Relaxed surfaces of Nb20O13Bi4 (P4/mmm)

Miller indices refer to the conventional cell with roughly a = 4.3 Å, c = 30.9 Å. A slab's termination, or an adsorbate's site, needn't be the most stable one. Unless it was free, the lattice is the bulk crystal's, which may come from another functional.

A (001) slab (4 Bi, 20 Nb and 13 O atoms), relaxed in r2SCAN with the first 27 atoms held:
37
Lattice="4.2519 0 0 0 4.2519 0 0 0 43.0074" pbc="T T F"
Nb 0 0 11.697
O 2.126 0 11.712
O 0 2.126 11.712
Nb 2.126 0 13.786
Nb 0 2.126 13.786
O 2.126 2.126 13.796
Nb 0 0 15.893
O 2.126 0 15.893
O 0 2.126 15.893
Nb 2.126 0 17.996
Nb 0 2.126 17.996
O 2.126 2.126 17.996
Nb 0 0 20.099
O 2.126 0 20.099
O 0 2.126 20.099
Nb 2.126 0 22.206
Nb 0 2.126 22.206
O 2.126 2.126 22.196
Nb 0 0 24.295
O 2.126 0 24.28
O 0 2.126 24.28
O 2.126 2.126 26.163
Nb 2.126 0 26.409
Nb 0 2.126 26.409
Nb 2.126 2.126 28.332
Bi 0 0 28.602
Bi 2.126 2.126 31.342
Bi 0 0 7.274
Nb 2.126 2.126 7.709
Nb 2.126 0 9.581
Nb 0 2.126 9.581
O 2.126 2.126 9.838
Nb 0 0 31.584
Nb 2.126 0 33.468
Nb 0 2.126 33.468
Nb 0 0 35.246
Bi 2.126 2.126 35.722
